Relaxed structures: P63/mmc WSe2(0001) on F-43m CdSe(111)A

7 cells of WSe2(0001) on 4 of CdSe(111)A, with [1-540] along [10-1]; the film is strained by −1.0% and −1.0% in the plane and +0.9% along its normal. The learned potential PET-MAD placed the film on the substrate, for up to three pairs of terminations. DFT then relaxed up to 6 Å on each side of the interface, with the rest of the substrate held and the rest of the film rigid, and the same atoms of each slab alone.

The interface (28 Cd, 84 Se and 28 W atoms), relaxed in r2SCAN+rVV10:
140
Lattice="8.6421 0 0 -4.3211 7.4843 0 0 0 64" pbc="T T F"
Cd 6.511 1.247 7.565
Se -2.156 6.238 8.378
Se -0.074 2.449 8.607
Se 4.425 2.437 8.589
Se 2.169 6.333 8.586
Cd 2.185 3.738 9.277
Cd -2.152 3.948 9.573
Cd -4.14 7.378 9.574
Cd -0.165 7.38 9.566
Se 2.161 3.742 11.992
Se -2.161 3.747 12.193
Se -4.319 7.482 12.192
Se -0.003 7.481 12.188
Cd 2.161 1.247 13.008
Cd 6.482 1.247 13.008
Cd 0 4.989 13.008
Cd 4.321 4.989 13.008
Se 2.161 1.247 15.654
Se 6.482 1.247 15.654
Se 0 4.989 15.654
Se 4.321 4.989 15.654
Cd 0 2.495 16.536
Cd 4.321 2.495 16.536
Cd -2.16 6.237 16.536
Cd 2.16 6.237 16.536
Se 0 2.495 19.182
Se 4.321 2.495 19.182
Se -2.16 6.237 19.182
Se 2.16 6.237 19.182
Cd 0 0 20.064
Cd 4.321 0 20.064
Cd -2.16 3.742 20.064
Cd 2.161 3.742 20.064
Se 0 0 22.71
Se 4.321 0 22.71
Se -2.16 3.742 22.71
Se 2.161 3.742 22.71
Cd 2.161 1.247 23.592
Cd 6.482 1.247 23.592
Cd 0 4.989 23.592
Cd 4.321 4.989 23.592
Se 2.172 1.227 26.222
Se 6.489 1.229 26.226
Se 4.322 4.987 26.223
Se -0.007 4.966 26.263
Cd 0.017 2.445 27.138
Cd 4.33 2.489 27.054
Cd 2.171 6.224 27.136
Cd -2.177 6.233 27.152
Se 4.335 2.483 29.724
Se 0.026 2.202 29.782
Se -2.374 6.343 29.801
Se 2.386 6.338 29.777
Cd -1.972 3.808 29.907
Cd 0.011 7.286 29.925
Cd 2.014 3.809 29.968
Se 1.585 0.961 33.178
Se 4.676 2.025 33.207
Se -0.899 3.104 33.199
Se 2.202 4.164 33.189
Se 5.28 5.235 33.187
Se -0.266 6.312 33.189
Se 2.823 7.39 33.187
W 3.431 0.608 34.872
W 6.522 1.673 34.881
W 0.962 2.739 34.863
W 4.054 3.81 34.871
W -1.51 4.886 34.869
W 1.588 5.958 34.861
W -3.973 7.023 34.862
Se 1.58 0.962 36.545
Se -0.884 3.106 36.548
Se 2.197 4.169 36.536
Se 5.285 5.241 36.546
Se -0.264 6.308 36.541
Se 2.822 7.373 36.549
Se 4.668 2.03 36.555
Se 3.433 0.614 39.788
Se 6.52 1.683 39.788
Se 0.964 2.752 39.788
Se 4.051 3.821 39.788
Se -1.505 4.891 39.788
Se 1.582 5.96 39.788
Se -3.974 7.029 39.788
W 1.581 0.971 41.466
W 4.668 2.04 41.466
W -0.888 3.109 41.466
W 2.199 4.178 41.466
W 5.285 5.248 41.466
W -0.271 6.317 41.466
W 2.816 7.386 41.466
Se 3.434 0.615 43.145
Se 6.52 1.684 43.145
Se 0.964 2.753 43.145
Se 4.051 3.822 43.145
Se -1.505 4.891 43.145
Se 1.582 5.96 43.145
Se -3.974 7.03 43.145
Se 1.581 0.969 46.386
Se 4.667 2.038 46.386
Se -0.888 3.107 46.386
Se 2.198 4.176 46.386
Se 5.285 5.245 46.386
Se -0.271 6.315 46.386
Se 2.815 7.384 46.386
W 3.433 0.612 48.064
W 6.519 1.682 48.064
W 0.964 2.751 48.064
W 4.05 3.82 48.064
W -1.505 4.889 48.064
W 1.581 5.958 48.064
W -3.974 7.027 48.064
Se 1.582 0.968 49.742
Se 4.668 2.038 49.742
Se -0.888 3.107 49.742
Se 2.199 4.176 49.742
Se 5.285 5.245 49.742
Se -0.27 6.314 49.742
Se 2.816 7.384 49.742
Se 3.436 0.604 53.055
Se 6.523 1.673 53.055
Se 0.967 2.742 53.055
Se 4.054 3.812 53.055
Se -1.502 4.881 53.055
Se 1.584 5.95 53.055
Se -3.971 7.019 53.055
W 1.584 0.962 54.728
W 4.67 2.031 54.728
W -0.885 3.1 54.728
W 2.201 4.169 54.728
W 5.288 5.239 54.728
W -0.268 6.308 54.728
W 2.818 7.377 54.728
Se 3.439 0.605 56.403
Se 6.526 1.674 56.403
Se 0.97 2.744 56.403
Se 4.056 3.813 56.403
Se -1.499 4.882 56.403
Se 1.587 5.951 56.403
Se -3.968 7.02 56.403

The strained slab of P63/mmc WSe2(0001) alone (56 Se and 28 W atoms), relaxed in r2SCAN+rVV10:
84
Lattice="8.6421 0 0 -4.3211 7.4843 0 0 0 38.4" pbc="T T F"
Se 1.6 0.939 7.576
Se 4.686 2.008 7.576
Se -0.869 3.077 7.576
Se 2.217 4.146 7.576
Se 5.304 5.216 7.576
Se -0.252 6.285 7.576
Se 2.835 7.354 7.576
W 3.451 0.583 9.253
W 6.537 1.652 9.253
W 0.982 2.721 9.253
W 4.068 3.79 9.253
W -1.487 4.859 9.253
W 1.599 5.929 9.253
W -3.956 6.998 9.253
Se 1.6 0.939 10.931
Se 4.687 2.008 10.931
Se -0.869 3.077 10.931
Se 2.217 4.146 10.931
Se 5.304 5.215 10.931
Se -0.251 6.285 10.931
Se 2.835 7.354 10.931
Se 3.451 0.57 14.222
Se 6.537 1.639 14.222
Se 0.982 2.708 14.222
Se 4.068 3.777 14.222
Se -1.488 4.846 14.222
Se 1.599 5.916 14.222
Se -3.957 6.985 14.222
W 1.599 0.927 15.9
W 4.685 1.996 15.9
W -0.871 3.065 15.9
W 2.216 4.134 15.9
W 5.302 5.204 15.9
W -0.253 6.273 15.9
W 2.833 7.342 15.9
Se 3.451 0.571 17.578
Se 6.537 1.64 17.578
Se 0.982 2.709 17.578
Se 4.068 3.778 17.578
Se -1.487 4.847 17.578
Se 1.599 5.916 17.578
Se -3.957 6.986 17.578
Se 1.598 0.925 20.82
Se 4.685 1.994 20.82
Se -0.871 3.063 20.82
Se 2.215 4.132 20.82
Se 5.302 5.202 20.82
Se -0.254 6.271 20.82
Se 2.833 7.34 20.82
W 3.45 0.568 22.498
W 6.537 1.638 22.498
W 0.981 2.707 22.498
W 4.068 3.776 22.498
W -1.488 4.845 22.498
W 1.599 5.914 22.498
W -3.957 6.984 22.498
Se 1.599 0.924 24.176
Se 4.685 1.994 24.176
Se -0.87 3.063 24.176
Se 2.216 4.132 24.176
Se 5.302 5.201 24.176
Se -0.253 6.27 24.176
Se 2.833 7.34 24.176
Se 3.454 0.56 27.489
Se 6.54 1.629 27.489
Se 0.984 2.698 27.489
Se 4.071 3.768 27.489
Se -1.485 4.837 27.489
Se 1.602 5.906 27.489
Se -3.954 6.975 27.489
W 1.601 0.918 29.162
W 4.688 1.987 29.162
W -0.868 3.056 29.162
W 2.218 4.125 29.162
W 5.305 5.194 29.162
W -0.251 6.264 29.162
W 2.836 7.333 29.162
Se 3.456 0.561 30.837
Se 6.543 1.63 30.837
Se 0.987 2.7 30.837
Se 4.074 3.769 30.837
Se -1.482 4.838 30.837
Se 1.604 5.907 30.837
Se -3.951 6.976 30.837

The interface (28 Cd, 84 Se and 28 W atoms), relaxed in r2SCAN+rVV10:
140
Lattice="8.6421 0 0 -4.3211 7.4843 0 0 0 64" pbc="T T F"
Se 4.333 2.441 7.16
Se -2.095 6.274 7.165
Se 2.122 6.269 7.165
Cd 4.337 0.007 8.233
Cd 2.609 3.998 8.259
Cd 6.061 3.998 8.252
Cd 4.332 6.992 8.252
Se 0.007 0.017 10.844
Se -2.147 3.741 10.846
Se 2.156 3.742 10.847
Se 4.327 0.004 10.889
Cd 2.181 1.246 11.736
Cd 6.475 1.244 11.735
Cd 0.003 5.009 11.736
Cd 4.327 4.996 11.75
Se 2.161 1.247 14.385
Se 6.482 1.247 14.385
Se 0 4.989 14.385
Se 4.321 4.989 14.385
Cd 0 2.495 15.267
Cd 4.321 2.495 15.267
Cd -2.16 6.237 15.267
Cd 2.16 6.237 15.267
Se 0 2.495 17.913
Se 4.321 2.495 17.913
Se -2.16 6.237 17.913
Se 2.16 6.237 17.913
Cd 0 0 18.796
Cd 4.321 0 18.796
Cd -2.16 3.742 18.796
Cd 2.161 3.742 18.796
Se 0 0 21.442
Se 4.321 0 21.442
Se -2.16 3.742 21.442
Se 2.161 3.742 21.442
Cd 2.161 1.247 22.324
Cd 6.482 1.247 22.324
Cd 0 4.989 22.324
Cd 4.321 4.989 22.324
Se 2.161 1.247 24.97
Se 6.482 1.247 24.97
Se 0 4.989 24.97
Se 4.321 4.989 24.97
Cd 0.002 2.495 25.741
Cd 4.323 2.493 25.752
Cd -2.159 6.236 25.751
Cd 2.164 6.234 26.118
Se 0.02 2.459 28.349
Se 4.305 2.497 28.364
Se -2.147 6.239 28.362
Cd -2.145 3.726 28.581
Se 2.158 6.23 28.966
Cd 0.186 0.075 29.579
Cd 4.152 0.108 29.576
Cd 2.148 3.529 29.581
Se 2.163 1.234 31.03
Se 5.87 0.509 33.669
Se 0.294 1.579 33.688
Se 3.417 2.66 33.687
Se 6.489 3.713 33.683
Se 0.931 4.778 33.668
Se 4.024 5.85 33.668
Se -1.529 6.9 33.687
W 4.018 0.861 35.347
W 1.554 2.998 35.348
W 2.169 6.207 35.343
W -3.386 7.279 35.347
W 7.098 1.931 35.366
W 4.643 4.077 35.366
W -0.913 5.13 35.365
Se 5.864 0.497 37.029
Se 0.318 1.574 37.031
Se 3.402 2.643 37.031
Se 6.489 3.713 37.045
Se 0.944 4.78 37.029
Se 4.017 5.862 37.029
Se -1.537 6.921 37.03
Se 7.721 0.157 40.4
Se 2.165 1.226 40.4
Se 5.252 2.295 40.4
Se -0.304 3.364 40.4
Se 2.783 4.434 40.4
Se -2.773 5.503 40.4
Se 0.314 6.572 40.4
W 4.017 0.87 42.078
W 7.103 1.939 42.078
W 1.548 3.008 42.078
W 4.634 4.077 42.078
W -0.922 5.146 42.078
W 2.165 6.215 42.078
W -3.391 7.285 42.078
Se 7.721 0.157 43.757
Se 2.165 1.226 43.757
Se 5.252 2.296 43.757
Se -0.304 3.365 43.757
Se 2.782 4.434 43.757
Se -2.773 5.503 43.757
Se 0.313 6.572 43.757
Se 4.018 0.868 46.998
Se 7.105 1.937 46.998
Se 1.549 3.006 46.998
Se 4.635 4.076 46.998
Se -0.92 5.145 46.998
Se 2.166 6.214 46.998
Se -3.389 7.283 46.998
W 7.722 0.156 48.676
W 2.167 1.225 48.676
W 5.253 2.294 48.676
W -0.303 3.363 48.676
W 2.784 4.432 48.676
W -2.772 5.502 48.676
W 0.315 6.571 48.676
Se 4.019 0.869 50.354
Se 7.105 1.938 50.354
Se 1.55 3.007 50.354
Se 4.636 4.076 50.354
Se -0.919 5.145 50.354
Se 2.167 6.214 50.354
Se -3.389 7.284 50.354
Se 7.731 0.154 53.667
Se 2.175 1.224 53.667
Se 5.262 2.293 53.667
Se -0.294 3.362 53.667
Se 2.793 4.431 53.667
Se -2.763 5.5 53.667
Se 0.323 6.569 53.667
W 4.026 0.867 55.34
W 7.112 1.936 55.34
W 1.557 3.006 55.34
W 4.643 4.075 55.34
W -0.912 5.144 55.34
W 2.174 6.213 55.34
W -3.382 7.282 55.34
Se 7.731 0.157 57.016
Se 2.176 1.226 57.016
Se 5.262 2.296 57.016
Se -0.294 3.365 57.016
Se 2.793 4.434 57.016
Se -2.763 5.503 57.016
Se 0.324 6.572 57.016
